Relaxed structures: amorphous Hf72Sr28 oxynitride with 18% N

A learned potential made each cell by melting and quenching, and DFT then relaxed it at 0 K.

A cell of the glass, with its volume free (Hf29N12O51Sr11), relaxed in r2SCAN+rVV10:
103
Lattice="11.2947 0 0 0 11.2947 0 0 0 11.2947" pbc="T T T"
N 7.408 6.103 0.024
Hf 5.983 2.844 0.135
O 1.815 5.743 0.108
Hf 1.407 9.072 0.071
Hf 3.591 6.592 0.298
O 9.808 4.723 0.373
O 11.207 2.124 0.835
Sr 4.647 10.854 1.04
Hf 0.058 5.915 1.081
O 3.097 8.397 1.137
Sr 9.834 10.562 1.1
O 1.057 10.825 1.122
O 6.082 8.777 1.327
N 7.868 3.142 1.397
N 0.367 7.948 1.586
O 5.24 2.029 1.738
Hf 8.116 5.206 1.694
Sr 3.35 3.671 2.03
O 4.038 6.203 2.325
O 0.828 4.681 2.446
O 9.693 6.225 2.497
Hf 0.207 2.754 2.805
O 9.081 9.136 2.81
O 1.97 2.117 3.196
Hf 3.349 8.168 3.166
O 3.894 10.028 3.182
O 6.98 5.737 3.3
Hf 10.523 7.922 3.295
Sr 6.8 2.262 3.499
Sr 6.991 8.359 3.459
Sr 1.446 10.975 3.635
O 10.648 1.106 3.654
O 5.035 3.654 3.899
Hf 5.08 5.567 4.144
O 10.693 3.582 4.549
O 4.802 7.684 4.475
O 2.01 8.589 4.557
O 11.091 6.654 4.833
O 10.835 9.311 4.865
N 3.106 5.16 5.107
O 5.669 0.877 5.194
O 8.97 0.04 5.423
Sr 3.539 2.462 5.406
Hf 0.974 5.194 5.37
Hf 10.223 1.754 5.535
O 2.632 0.226 5.596
O 8.311 7.697 5.615
Sr 4.401 9.981 5.645
Sr 9.009 5.299 5.709
O 8.198 2.469 6.01
O 5.841 5.944 6.18
Hf 9.265 9.456 6.175
O 6.905 9.699 6.165
Hf 7.177 0.467 6.297
Hf 0.895 8.622 6.305
O 0.792 1.907 6.434
Hf 3.712 6.354 6.712
O 1.747 6.826 6.713
N 0.043 4.626 7.048
Hf 6.694 7.726 6.979
O 0.056 10.62 7.035
Hf 2.011 0.256 7.435
O 10.493 8.108 7.413
N 4.726 8.031 7.485
O 2.207 9.418 7.621
O 9.882 1.654 7.684
O 8.053 4.689 7.925
O 3.254 2.127 8.002
O 4.029 10.939 8.014
N 6.786 1.078 8.193
Hf 0.249 2.987 8.175
N 8.765 10.129 8.155
Hf 8.209 2.722 8.255
O 3.52 5.256 8.35
N 7.73 7.266 8.768
Hf 10.481 11.272 8.839
Sr 1.033 6.151 8.902
Sr 5.83 5.399 9.035
Hf 3.859 9.065 9.045
Hf 4.813 1.136 9.09
N 0.905 1.024 9.18
Hf 9.456 8.387 9.193
O 5.312 3.097 9.271
O 9.908 3.521 9.387
Hf 3.276 3.575 9.633
O 1.338 3.813 9.62
Hf 7.496 10.974 9.672
Hf 8.755 5.422 9.812
O 5.719 9.798 9.849
O 2.398 7.897 9.986
O 10.307 6.719 10.113
O 11.022 9.631 10.111
O 7.651 3.476 10.16
N 9.1 0.825 10.322
O 4.883 7.357 10.259
O 2.773 10.489 10.517
O 6.14 0.931 10.763
O 8.318 9.31 10.753
N 3.44 1.904 10.871
Hf 6.678 8.063 10.939
Hf 1.662 0.966 11.027
O 4.449 4.602 11.197
Hf 9.364 2.677 11.269

A cell of the glass, with its volume free (Hf27N10O50Sr11), relaxed in r2SCAN+rVV10:
98
Lattice="11.2453 0 0 0 11.2453 0 0 0 11.2453" pbc="T T T"
O 2.84 3.492 -0.001
O 4.625 5.958 0.159
N 2.407 8.865 0.183
Hf 10.641 1.778 0.27
O 7.555 10.863 0.277
Hf 6.223 7.149 0.435
Hf 4.032 10.143 0.433
N 1.329 0.95 0.534
O 1.623 6.087 0.64
O 8.715 2.53 0.829
O 11.111 3.71 0.841
Hf 9.189 4.597 1.049
Hf 3.246 7.139 1.117
O 10.179 0.003 1.238
O 7.783 6.347 1.401
N 4.999 8.611 1.358
Hf 0.862 10.403 1.455
O 6.156 1.352 1.642
O 10.444 6.105 1.591
Sr 3.907 2.348 1.858
O 0.004 8.5 1.893
Hf 9.223 7.726 2.164
O 3.032 10.674 2.255
Hf 7.122 10.853 2.354
Sr 1.026 4.774 2.786
O 8.735 4.118 2.955
N 8.294 9.355 3.045
O 4.559 4.286 3.058
N 3.171 7.152 3.139
Sr 6.665 3.06 3.443
Hf 4.266 8.952 3.459
O 5.556 10.499 3.509
O 0.641 10.669 3.489
N 1.519 2.426 3.697
O 7.56 0.849 3.873
Hf 2.286 0.606 4.013
Hf 4.856 5.923 4.083
N 9.215 7.057 4.147
O 5.775 7.871 4.159
O 4.188 1.282 4.412
Sr 0.545 8.277 4.353
Sr 9.719 0.065 4.525
Hf 8.92 5.164 4.625
O 6.794 5.28 4.619
O 10.833 4.495 4.881
O 3.004 9.748 4.949
Hf 7.81 8.477 4.952
Hf 5.927 0.443 5.24
Hf 0.549 2.8 5.465
O 9.693 9.212 5.795
O 7.097 10.199 5.925
O 1.715 0.862 5.998
O 6.339 2.246 5.958
N 4.474 5.541 5.968
O 10.147 1.894 6.277
Sr 3.887 3.056 6.333
O 0.441 7.194 6.48
O 8.388 4.707 6.602
O 6.976 7.459 6.581
O 1.561 3.835 6.749
Hf 6.433 5.584 6.697
Hf 2.744 10.463 6.791
O 4.624 0.083 7.031
Sr 2.634 6.505 7.304
Sr 10.746 5.169 7.453
Hf 10.524 8.527 7.483
O 0.833 9.932 7.528
Sr 7.958 2.555 7.637
O 3.162 8.829 7.897
Sr 11.073 0.747 8.138
O 9.336 7.023 8.06
Sr 6.694 9.231 8.212
O 5.78 4.606 8.369
O 9.301 9.84 8.698
O 2.442 0.177 8.866
O 3.925 2.517 8.894
Hf 4.784 0.643 9.019
O 6.666 1.119 9.228
O 0.741 7.826 9.189
O 2.693 5.189 9.304
Hf 1.92 9.372 9.409
O 0.598 2.727 9.714
O 4.736 10.006 9.783
Hf 4.543 4.288 9.905
Hf 8.653 6.649 9.855
N 6.79 7.394 9.857
O 9.569 1.027 10
O 10.867 5.785 10.108
Hf 2.333 1.756 10.273
O 8.438 4.746 10.426
Hf 1.194 4.602 10.509
O 0.175 9.856 10.648
Hf 9.352 10.199 10.668
O 4.114 0.893 11.018
O 5.814 3.263 11.043
Hf 7.107 1.741 11.191
Hf 0.135 7.557 11.212
N 9.377 8.128 11.175

A cell of the glass, with its volume free (Hf29N12O51Sr11), relaxed in r2SCAN+rVV10:
103
Lattice="11.3381 0 0 0 11.3381 0 0 0 11.3381" pbc="T T T"
Hf 9.091 11.034 0.042
N 10.489 9.512 0.113
O 2.967 10.998 0.057
O 7.537 7.581 0.243
Sr 0.704 5.118 0.326
Hf 6.084 8.968 0.677
Hf 9.551 2.671 0.792
O 2.82 6.009 0.808
O 7.626 3.645 1.006
Hf 4.52 0.328 1.113
O 5.211 2.264 1.229
Hf 9.367 8.06 1.179
O 1.999 3.264 1.426
O 8.048 9.761 1.369
O 8.195 1.104 1.462
Sr 1.262 9.75 1.594
O 10.473 4.151 1.881
N 5.025 7.713 1.903
N 10.971 1.499 2.101
Sr 6.962 5.844 2.098
N 5.528 10.386 2.272
Hf 3.709 3.1 2.445
Hf 6.861 2.268 2.64
Hf 3.522 6.447 2.565
O 3.297 0.859 2.678
N 4.686 4.827 2.82
O 11.105 8.074 2.778
Hf 0.493 3.075 2.853
O 8.533 7.454 2.911
O 2.577 8.402 3.199
Hf 7.463 10.522 3.237
O 1.834 5.68 3.607
Hf 4.592 9.007 3.628
O 7.404 3.778 3.669
O 5.081 2.456 4.013
O 9.282 10.17 4.043
O 2.437 2.869 4.086
N 7.356 0.94 4.152
Hf 1.055 7.484 4.345
Hf 9.605 8.24 4.385
O 6.612 9.127 4.411
Hf 5.508 4.515 4.744
Sr 10.2 0.963 4.835
Hf 3.438 1.055 4.779
O 11.305 3.488 4.769
O 6.921 5.943 4.777
O 4.172 10.505 4.945
O 10.613 6.469 4.964
N 4.466 7.472 5.023
Hf 1.764 4.45 5.371
Sr 9.047 4.536 5.37
N 0.143 8.861 5.588
O 3.804 4.755 5.83
Hf 6.445 7.578 5.781
O 1.902 0.449 5.899
Hf 6.869 1.738 5.976
O 8.691 7.795 6.148
O 8.745 2.219 6.337
O 6.393 3.626 6.333
O 4.643 1.221 6.407
N 1.492 6.339 6.45
Hf 3.491 7.11 6.905
Hf 4.865 10.374 6.947
Hf 10.794 7.133 7.009
Hf 0.929 10.32 6.994
O 10.649 0.073 7.128
O 1.72 3.43 7.064
O 6.366 9.113 7.239
O 5.541 6.601 7.336
O 6.869 0.361 7.466
N 3.267 9.098 7.523
Sr 8.766 9.903 7.544
O 10.231 5.081 7.601
Sr 5.031 4.416 8.072
Sr 2.961 1.71 8.229
O 0.076 8.795 8.171
Hf 1.521 4.915 8.428
Sr 9.876 2.149 8.478
N 3.201 5.986 8.763
O 9.35 7.441 8.752
O 4.561 11.136 8.805
O 1.668 11.075 8.886
Sr 6.867 7.397 9.179
O 0.313 6.223 9.345
Hf 6.429 0.655 9.441
O 7.639 4.906 9.386
Hf 9.57 5.528 9.48
O 5.273 2.432 9.58
Hf 3.065 9.787 9.589
O 8.099 10.663 9.732
O 1.655 3.453 9.757
O 7.774 2.087 10.031
Hf 0.037 8.175 10.069
O 4.883 8.469 10.352
O 10.118 3.873 10.513
Hf 6.588 3.674 10.616
O 5.325 5.355 10.645
Hf 3.758 6.745 10.567
N 1.999 8.305 10.587
O 10.25 1.212 10.781
O 5.87 10.958 11.096
Sr 1.246 1.472 11.172
O 10.185 6.729 11.267

A cell of the glass, with its volume free (Hf27N10O50Sr11), relaxed in r2SCAN+rVV10:
98
Lattice="11.1806 0 0 0 11.1806 0 0 0 11.1806" pbc="T T T"
Hf 6.24 7.967 0.131
O 10.7 10.582 0.108
Hf 10.143 8.596 0.344
Hf 2.352 1.889 0.374
O 5.906 9.9 0.564
Hf 1.626 9.955 0.687
O 10.424 4.779 0.787
Hf 8.42 5.692 0.852
N 6.067 4.844 0.964
Hf 1.297 5.119 1.031
O 9.818 1.778 1.123
O 6.424 1.535 1.348
O 1.237 0.595 1.655
O 8.837 9.785 1.731
O 3.346 5.038 1.798
O 9.704 7.179 1.827
Hf 4.988 0.093 1.865
O 1.522 3.29 1.891
O 1.452 6.829 1.924
N 6.916 7.179 1.913
O 3.212 9.945 2.014
O 3.56 1.537 2.059
O 0.215 9.281 2.108
Hf 10.427 0.084 2.275
O 8.23 4.526 2.625
Sr 3.606 7.483 2.801
Hf 6.462 5.369 2.999
Hf 8.191 8.306 3.078
Sr 10.296 3.412 3.163
Hf 3.292 3.474 3.229
Hf 0.268 7.523 3.347
Hf 2.401 0.199 3.545
O 9.194 1 3.57
N 5.119 0.12 3.787
N 5.287 3.852 3.877
Sr 6.97 1.885 4.022
O 0.459 11.166 3.987
N 10.946 5.685 4.306
O 5.249 6.604 4.338
O 2.459 2.002 4.366
O 7.861 6.603 4.446
O 1.881 8.118 4.358
O 9.847 8.415 4.353
O 7.084 9.203 4.455
N 2.804 4.86 4.702
O 2.923 10.496 5.348
Hf 4.653 4.877 5.533
Sr 9.536 10.672 5.456
Hf 9.676 6.68 5.669
Hf 6.445 7.656 5.655
Hf 1.193 5.335 5.83
Hf 5.044 10.808 5.782
O 6.887 0.491 6.221
Hf 1.632 8.937 6.274
Sr 1.827 1.302 6.54
N 0.329 7.255 6.52
O 5.191 8.979 6.542
O 9.315 5.056 6.731
O 4.91 3.369 6.777
O 0.59 3.557 6.76
O 0.443 10.366 6.826
O 9.724 1.356 6.938
O 5.719 6.128 6.852
O 8.145 7.702 6.984
O 4.302 0.693 7.374
O 7.789 3.134 7.448
Hf 9.818 3.281 7.508
O 2.307 5.446 7.632
Hf 7.665 1.211 7.937
O 2.582 8.68 8.007
Sr 7.347 5.236 8.396
Sr 4.149 6.944 8.425
Hf 4.643 2.536 8.479
O 2.642 2.446 8.603
O 8.218 10.53 8.747
Hf 8.134 8.539 8.799
Hf 1.5 4.024 8.869
Sr 0.731 7.159 8.938
Sr 10.767 11.052 8.922
O 10.637 4.31 9.099
Sr 4.412 10.254 9.142
O 6.151 8.444 9.253
O 9.286 1.873 9.364
O 5.255 4.405 9.447
O 10.047 8.687 9.428
N 6.259 1.598 9.462
O 0.813 2.578 10.448
N 2.185 5.207 10.409
O 2.649 0.062 10.638
N 8.183 7.261 10.581
O 8.139 3.984 10.741
Hf 10.027 3.051 10.804
O 4.12 2.846 11.041
O 4.451 7.123 11.018
O 0.939 8.326 10.976
Hf 6.296 2.995 11.137
Sr 7.99 0.188 11.17
Hf 4.241 5.102 11.166

A cell of the glass, with its volume free (Hf29N12O51Sr11), relaxed in r2SCAN+rVV10:
103
Lattice="11.3758 0 0 0 11.3758 0 0 0 11.3758" pbc="T T T"
Sr 9.345 7.14 0.014
Hf 8.276 10.473 0.071
O 6.552 0.222 0.351
Hf 3.931 3.857 0.375
O 10.207 9.883 0.456
O 8.978 1.326 0.771
O 0.467 3.778 0.788
N 7.68 4.128 0.815
Sr 4.16 11.027 0.813
O 0.282 7.165 0.885
O 3.133 1.926 0.986
Hf 1.107 1.853 1.186
Hf 9.639 3.527 1.287
Sr 6.028 8.089 1.296
Hf 6.753 2.116 1.434
O 2.809 5.157 1.435
Hf 0.777 9.06 1.57
O 0.73 11.275 1.744
Hf 0.815 5.482 1.845
O 5.095 3.436 2.061
O 5.107 6.297 2.298
O 8.194 7.411 2.279
O 8.264 10.411 2.293
Hf 10.108 0.033 2.354
O 10.786 2.055 2.404
O 10.203 5.121 2.362
N 2.4 8.274 2.497
N 5.736 1.081 2.826
O 8.146 2.872 2.824
O 5.193 9.673 2.852
Sr 7.036 5.222 3.019
Hf 3.922 2.072 3.107
O 1.788 2.473 3.231
Hf 3.491 6.277 3.343
N 10.758 9.431 3.284
O 3.22 0.082 3.459
Hf 8.798 8.778 3.506
O 1.428 5.667 3.713
Hf 3.408 9.356 3.817
O 9.656 0.726 4.228
Hf 5.994 11.005 4.182
Hf 0.079 2.06 4.475
Hf 8.366 2.345 4.672
O 4.06 7.728 4.71
O 7.371 9.612 4.824
N 4.104 5.056 4.912
Sr 10.687 5.775 4.912
O 0.634 0.198 5.059
N 4.05 2.074 5.151
N 10.05 3.296 5.231
O 6.893 6.435 5.198
O 9.209 7.921 5.33
Hf 0.162 9.561 5.298
O 7.135 0.863 5.43
O 2.189 9.701 5.448
Hf 2.623 0.49 5.523
O 4.614 10.776 5.67
N 7.017 3.549 5.847
O 1.497 2.352 5.999
Hf 2.998 3.77 5.995
O 0.423 7.708 6.047
Hf 5.716 5.178 6.212
Hf 7.117 8.122 6.176
Hf 5.653 2.103 6.411
Sr 2.724 7.413 6.695
O 10.631 9.859 7.092
Sr 8.569 11.114 7.191
N 4.551 3.601 7.387
O 2.888 0.437 7.508
Sr 9.077 3.878 7.501
O 2.169 4.88 7.507
O 10.389 5.774 7.451
Hf 10.172 7.754 7.502
O 5.789 9.048 7.553
O 6.032 0.681 7.815
N 5.373 6.312 7.916
N 8.176 8.114 7.877
Hf 4.464 10.56 7.895
O 10.366 1.818 8.196
O 2.983 9.195 8.399
Sr 1.507 2.127 8.568
Hf 3.881 5.015 8.813
Hf 6.573 7.686 9.15
O 7.668 2.689 9.258
O 10.958 7.825 9.328
Sr 0.458 5.453 9.429
O 2.601 6.535 9.508
Sr 0.087 10.186 9.621
N 8.393 0.097 9.672
Hf 6.438 1 9.786
O 4.726 11.166 9.791
O 7.638 6.106 9.865
Hf 9.658 1.799 10.007
O 2.813 3.681 10.055
Hf 3.065 8.308 10.114
Hf 7.008 4.293 10.39
O 9.797 3.782 10.538
O 5.071 5.034 10.548
O 4.96 8.264 10.486
O 0.224 1.333 10.703
O 7.57 8.743 10.815
O 5.688 2.547 10.984
O 1.912 9.517 11.222

A cell of the glass, with its volume free (Hf27N10O49Sr10), relaxed in r2SCAN+rVV10:
96
Lattice="11.1373 0 0 0 11.1373 0 0 0 11.1373" pbc="T T T"
N 1.14 8.912 0.145
N 4.261 4.006 0.227
O 10.264 10.766 0.244
Hf 3.264 2.124 0.322
O 8.48 4.416 0.36
Hf 6.262 4.498 0.376
Hf 10.521 4.867 0.873
O 6.509 6.366 0.897
O 5.135 1.548 1.215
O 6.822 10.546 1.341
Hf 0.955 10.707 1.251
Hf 8.707 0.09 1.543
Hf 2.927 5.102 1.528
O 9.4 6.546 1.571
Hf 11.076 7.679 1.642
N 1.014 5.923 1.804
Hf 4.641 10.559 1.83
N 2.756 0.504 1.976
O 2.371 3.207 2.026
O 6.42 3.782 2.266
Sr 7.075 8.194 2.289
O 4.567 8.686 2.311
O 10.287 3.612 2.448
O 9.219 9.374 2.416
O 10.631 0.404 2.703
O 0.959 9.337 2.716
O 8.111 1.453 3.036
Hf 6.035 1.963 2.958
Sr 8.155 5.065 3.095
O 3.728 5.782 3.113
O 5.393 0.122 3.601
Hf 2.711 1.789 3.597
O 10.837 7.551 3.741
Sr 2.62 7.874 3.67
Hf 10.011 2.014 3.87
Hf 10.48 9.504 4.026
O 4.483 2.609 4.143
Sr 0.437 4.948 4.052
O 7.204 6.938 4.267
O 0.882 2.304 4.461
O 9.179 3.596 4.856
O 2.69 0.543 5.225
Sr 4.549 5.757 5.446
N 9.994 0.728 5.623
O 1.976 6.01 5.576
O 9.235 8.965 5.577
O 0.771 9.67 5.673
Sr 5.237 10.044 5.654
O 3.625 8.285 5.799
Hf 8.068 7.254 5.97
O 9.882 6.114 6.076
Hf 0.934 0.741 6.204
O 7.249 5.419 6.598
Hf 9.064 4.296 6.729
O 6.542 8.327 6.739
Hf 0.695 6.012 6.985
Sr 4.11 1.823 7.083
O 11.056 4.109 7.07
Hf 2.389 9.039 7.122
Hf 8.693 1.005 7.192
O 7.639 2.775 7.169
Hf 10.458 9.177 7.274
O 6.835 0.031 7.424
O 1.725 2.066 7.481
O 3.678 10.566 7.624
N 4.502 4.177 7.669
N 0.734 7.82 7.893
O 8.889 7.886 7.962
N 0.923 10.581 8.088
Hf 6.423 4.35 8.192
Hf 7.465 9.344 8.209
N 9.249 10.471 8.398
N 10.062 1.951 8.574
O 1.686 5.275 8.609
Hf 0.738 3.273 8.737
O 8.647 4.69 8.737
O 3.002 8.555 9.049
Hf 10.743 0.217 9.501
Hf 3.606 4.753 9.473
Hf 2.916 10.676 9.538
O 5.726 5.61 9.628
O 3.98 1.277 9.664
O 6.727 3.113 9.856
Hf 1.408 7.422 9.942
Hf 8.817 3.033 10.038
O 2.3 3.267 10.009
O 6.883 8.914 9.968
Sr 8.423 6.761 10.209
Sr 6.245 0.565 10.269
O 10.803 3.576 10.498
O 1.504 0.692 10.618
O 10.858 6.535 10.623
O 2.949 6.296 10.783
Sr 4.866 7.843 10.805
O 4.26 10.197 10.971
O 8.425 1.378 11.11
